Relaxed structures: C2/m Lu2Si2O7(010) on P42/mnm GeO2(100)

2 cells of Lu2Si2O7(010) on 5 of GeO2(100), with [101] along [012]; the film is strained by +4.0% and −1.2% in the plane and −0.9% along its normal. The learned potential PET-MAD placed the film on the substrate, for up to three pairs of terminations. DFT then relaxed up to 6 Å on each side of the interface, with the rest of the substrate held and the rest of the film rigid, and the same atoms of each slab alone.

The interface (40 Ge, 20 Lu, 150 O and 20 Si atoms), relaxed in r2SCAN+rVV10:
230
Lattice="-5.7505 4.3996 0 -2.8753 -8.7991 0 0 0 53.76" pbc="T T F"
O -2.876 -7.196 6.931
O -5.751 -2.797 6.931
O -2.876 -2.797 6.931
O -5.751 1.603 6.931
O -2.876 1.603 6.931
Ge -4.314 -6.675 7.903
Ge -7.189 -2.275 7.903
Ge -4.314 -2.275 7.903
Ge -1.438 -2.275 7.903
Ge -4.314 2.125 7.903
O -5.75 -5.596 8.673
O -2.875 -5.596 8.673
O -5.75 -1.196 8.673
O -2.875 -1.196 8.673
O -5.75 3.203 8.673
O -7.188 -3.476 9.287
O -4.313 -3.476 9.287
O -1.438 -3.476 9.287
O -4.313 0.923 9.287
O -1.438 0.923 9.287
Ge -2.875 -8.797 10.101
Ge -5.75 -4.397 10.101
Ge -2.875 -4.397 10.101
Ge -5.75 0.002 10.101
Ge -2.875 0.002 10.101
O -7.188 -5.254 10.946
O -4.312 -5.254 10.946
O -7.188 -0.855 10.946
O -4.312 -0.855 10.946
O -1.437 -0.855 10.946
O -2.875 -7.454 11.453
O -5.751 -3.055 11.453
O -2.875 -3.055 11.453
O -5.751 1.345 11.453
O -2.875 1.345 11.453
Ge -4.313 -6.599 12.304
Ge -7.188 -2.2 12.304
Ge -4.313 -2.2 12.304
Ge -1.438 -2.2 12.304
Ge -4.313 2.2 12.304
O -5.75 -5.744 13.16
O -2.875 -5.744 13.16
O -5.75 -1.344 13.16
O -2.875 -1.344 13.16
O -5.75 3.055 13.16
O -7.188 -3.544 13.648
O -4.313 -3.544 13.648
O -1.438 -3.544 13.648
O -4.313 0.856 13.648
O -1.438 0.856 13.648
Ge -5.75 -4.4 14.504
Ge -2.875 -4.4 14.504
Ge -5.75 0 14.504
Ge -2.875 0 14.504
Ge 0 0 14.504
O -7.188 -5.255 15.36
O -4.313 -5.255 15.36
O -7.188 -0.856 15.36
O -4.313 -0.856 15.36
O -1.438 -0.856 15.36
O -2.875 -7.455 15.848
O -5.75 -3.055 15.848
O -2.875 -3.055 15.848
O -5.75 1.344 15.848
O -2.875 1.344 15.848
Ge -4.313 -6.599 16.704
Ge -7.188 -2.2 16.704
Ge -4.313 -2.2 16.704
Ge -1.438 -2.2 16.704
Ge -4.313 2.2 16.704
O -5.75 -5.744 17.559
O -2.875 -5.744 17.559
O -5.75 -1.344 17.559
O -2.875 -1.344 17.559
O -5.75 3.055 17.559
O -7.188 -3.544 18.048
O -4.313 -3.544 18.048
O -1.438 -3.544 18.048
O -4.313 0.856 18.048
O -1.438 0.856 18.048
Ge -5.75 -4.4 18.903
Ge -2.875 -4.4 18.903
Ge -5.75 0 18.903
Ge -2.875 0 18.903
Ge 0 0 18.903
O -7.187 -5.26 19.729
O -1.442 -0.857 19.747
O -4.304 -5.259 19.757
O -7.187 -0.861 19.756
O -4.314 -0.856 19.756
O -5.752 1.345 20.236
O -2.883 -7.465 20.286
O -5.743 -3.068 20.287
O -2.888 -3.052 20.267
O -2.856 1.336 20.261
Ge -4.305 -6.6 21.149
Ge -7.199 -2.201 21.12
Ge -4.306 -2.201 21.12
Ge -1.443 -2.175 21.093
Ge -4.304 2.198 21.067
O -5.754 -5.669 21.883
O -5.743 -1.298 21.928
O -2.901 -1.276 21.942
O -5.729 3.126 21.874
O -2.859 -5.666 21.964
O -7.189 -3.41 22.533
O -1.442 -3.406 22.457
O -4.301 1.001 22.484
O -4.305 -3.398 22.645
O -1.438 0.994 22.612
Ge -5.74 0.019 23.162
Ge -5.762 -4.483 23.277
Ge -5.734 4.241 23.325
Ge -2.878 -4.46 23.399
Ge -2.837 -0.105 23.393
O -4.347 -5.267 24.152
O -1.401 -0.848 24.166
O -7.149 -5.048 24.259
O -4.373 -0.488 24.306
O -7.101 -0.449 24.304
Lu -4.298 -6.08 26.342
O -3.42 -4.057 26.311
Lu -5.558 0.088 26.36
O -2.124 0.643 26.353
O -6.237 -1.962 26.485
O -4.965 2.21 26.47
O -2.515 -1.818 27.589
O -7.333 -4.144 27.731
Si -2.776 -3.439 27.671
Si -2.595 -0.183 27.685
Si -4.391 3.014 27.75
O -2.855 -6.391 27.78
Si -7.036 -2.524 27.761
O -6.981 0.425 27.833
O -5.626 -5.971 27.895
O -4.215 0.006 27.922
O -3.642 -3.928 28.992
O -1.797 0.347 29.025
O -6.283 -2.002 29.136
O -5.11 2.473 29.129
Lu -4.174 -6.26 29.49
Lu -5.658 0.296 29.519
Lu -4.912 -2.982 30.467
Lu -0.604 -0.774 30.468
O -2.948 -7.36 30.846
O -5.443 -5.194 30.841
O -1.157 -2.993 30.838
O -4.37 -0.776 30.842
Si -6.278 -5.741 32.142
O -2.036 -5.181 32.142
Si -1.965 -3.542 32.142
O -3.51 -3.072 32.142
O -6.321 -2.893 32.143
Si -7.864 -2.42 32.144
O -2.008 -0.694 32.143
Si -3.551 -0.22 32.144
O -3.474 1.419 32.142
O -4.947 3.527 32.142
O -2.864 -7.352 33.491
O -5.527 -5.208 33.489
O -1.214 -3.008 33.489
O -4.302 -0.753 33.491
Lu -4.915 -2.981 33.796
Lu -0.602 -0.781 33.796
Lu -4.197 -6.279 34.816
Lu -5.634 0.32 34.816
O -3.59 -4.053 35.126
O -6.243 -1.907 35.122
O -1.931 0.293 35.122
O -5.027 2.546 35.126
O -2.791 -6.372 36.469
O -5.602 -6.193 36.47
O -7.068 -4.081 36.469
Si -2.832 -3.52 36.47
Si -6.997 -2.442 36.469
O -2.755 -1.881 36.469
Si -2.684 -0.242 36.469
O -4.229 0.227 36.469
O -7.04 0.406 36.47
Si -4.27 3.08 36.47
O -3.583 -4.053 37.818
O -6.245 -1.908 37.816
O -1.933 0.292 37.816
O -5.021 2.547 37.818
Lu -4.196 -6.28 38.122
Lu -5.634 0.319 38.122
Lu -4.915 -2.98 39.143
Lu -0.603 -0.78 39.143
O -5.525 -5.206 39.449
O -1.212 -3.006 39.449
O -2.871 -7.353 39.453
O -4.309 -0.754 39.453
Si -6.278 -5.741 40.795
O -2.036 -5.181 40.795
Si -1.965 -3.542 40.795
O -3.51 -3.072 40.796
O -6.321 -2.893 40.796
Si -7.864 -2.42 40.797
O -2.008 -0.694 40.796
Si -3.551 -0.22 40.797
O -3.474 1.419 40.795
O -4.947 3.527 40.796
O -2.923 -7.359 42.105
O -5.47 -5.201 42.105
O -1.157 -3.001 42.105
O -4.361 -0.76 42.105
Lu -4.917 -2.979 42.512
Lu -0.604 -0.78 42.512
Lu -4.197 -6.279 43.462
Lu -5.635 0.321 43.462
O -3.651 -4.024 43.922
O -6.183 -1.934 43.919
O -1.871 0.266 43.919
O -5.089 2.575 43.922
O -2.817 -6.482 45.125
O -5.578 -6.075 45.127
O -4.255 0.117 45.125
O -7.016 0.525 45.127
O -7.072 -4.08 45.309
Si -2.873 -3.514 45.291
Si -6.961 -2.446 45.289
O -2.759 -1.88 45.309
Si -2.648 -0.246 45.289
Si -4.311 3.086 45.291
Lu -4.197 -6.278 46.634
O -3.474 -4.219 46.608
O -6.359 -1.738 46.604
Lu -5.635 0.321 46.634
O -2.046 0.461 46.604
O -4.912 2.381 46.608

The strained slab of C2/m Lu2Si2O7(010) alone (20 Lu, 70 O and 20 Si atoms), relaxed in r2SCAN+rVV10:
110
Lattice="-5.7505 4.3996 0 -2.8753 -8.7991 0 0 0 33.6" pbc="T T F"
Lu -4.178 -6.257 6.693
O -3.457 -4.219 6.717
O -6.336 -1.695 6.717
Lu -5.615 0.343 6.693
O -2.023 0.505 6.717
O -4.894 2.38 6.717
O -7.053 -4.057 7.959
Si -2.851 -3.494 8.028
Si -6.942 -2.42 8.028
O -2.74 -1.857 7.959
Si -2.629 -0.22 8.028
Si -4.289 3.105 8.028
O -2.803 -6.466 8.188
O -5.552 -6.048 8.188
O -4.241 0.134 8.188
O -6.99 0.552 8.188
O -3.632 -4.006 9.392
O -6.161 -1.909 9.392
O -1.848 0.291 9.392
O -5.07 2.594 9.392
Lu -4.178 -6.258 9.839
Lu -5.615 0.342 9.839
Lu -4.897 -2.958 10.794
Lu -0.584 -0.758 10.794
O -2.917 -7.345 11.172
O -5.439 -5.169 11.17
O -1.126 -2.97 11.17
O -4.355 -0.746 11.172
Si -6.26 -5.719 12.473
O -2.018 -5.158 12.473
Si -1.947 -3.519 12.473
O -3.491 -3.05 12.473
O -6.302 -2.871 12.474
Si -7.845 -2.397 12.474
O -1.99 -0.671 12.474
Si -3.532 -0.197 12.474
O -3.455 1.442 12.473
O -4.929 3.55 12.473
O -2.846 -7.33 13.822
O -5.508 -5.185 13.82
O -1.195 -2.985 13.82
O -4.283 -0.73 13.822
Lu -4.896 -2.958 14.126
Lu -0.583 -0.758 14.126
Lu -4.178 -6.256 15.147
Lu -5.615 0.343 15.147
O -3.571 -4.03 15.457
O -6.225 -1.884 15.453
O -1.912 0.316 15.453
O -5.009 2.569 15.457
O -2.772 -6.349 16.8
O -5.584 -6.17 16.8
O -7.049 -4.058 16.799
Si -2.814 -3.497 16.801
Si -6.978 -2.419 16.799
O -2.736 -1.858 16.799
Si -2.665 -0.219 16.799
O -4.21 0.25 16.8
O -7.021 0.429 16.8
Si -4.251 3.103 16.801
O -3.564 -4.03 18.148
O -6.227 -1.885 18.146
O -1.914 0.315 18.146
O -5.002 2.569 18.148
Lu -4.178 -6.257 18.453
Lu -5.615 0.342 18.453
Lu -4.897 -2.957 19.473
Lu -0.584 -0.757 19.473
O -2.852 -7.33 19.783
O -5.506 -5.183 19.78
O -1.193 -2.984 19.78
O -4.29 -0.731 19.783
Si -6.26 -5.719 21.126
O -2.018 -5.158 21.126
Si -1.947 -3.519 21.126
O -3.491 -3.05 21.126
O -6.302 -2.871 21.127
Si -7.845 -2.397 21.127
O -1.99 -0.671 21.127
Si -3.532 -0.197 21.127
O -3.455 1.442 21.126
O -4.929 3.55 21.126
O -2.904 -7.337 22.436
O -5.451 -5.178 22.436
O -1.138 -2.978 22.436
O -4.342 -0.737 22.436
Lu -4.898 -2.957 22.843
Lu -0.585 -0.757 22.843
Lu -4.178 -6.256 23.792
Lu -5.616 0.343 23.792
O -6.165 -1.911 24.249
O -1.852 0.289 24.249
O -3.632 -4.002 24.252
O -5.07 2.598 24.252
O -2.799 -6.46 25.456
O -5.559 -6.052 25.457
O -4.236 0.14 25.456
O -6.997 0.547 25.457
O -7.053 -4.057 25.64
Si -2.854 -3.491 25.622
Si -6.942 -2.423 25.62
O -2.74 -1.857 25.64
Si -2.629 -0.223 25.62
Si -4.292 3.109 25.622
O -3.456 -4.196 26.939
O -6.341 -1.716 26.935
O -2.028 0.484 26.935
O -4.893 2.403 26.939
Lu -4.178 -6.255 26.964
Lu -5.616 0.344 26.964
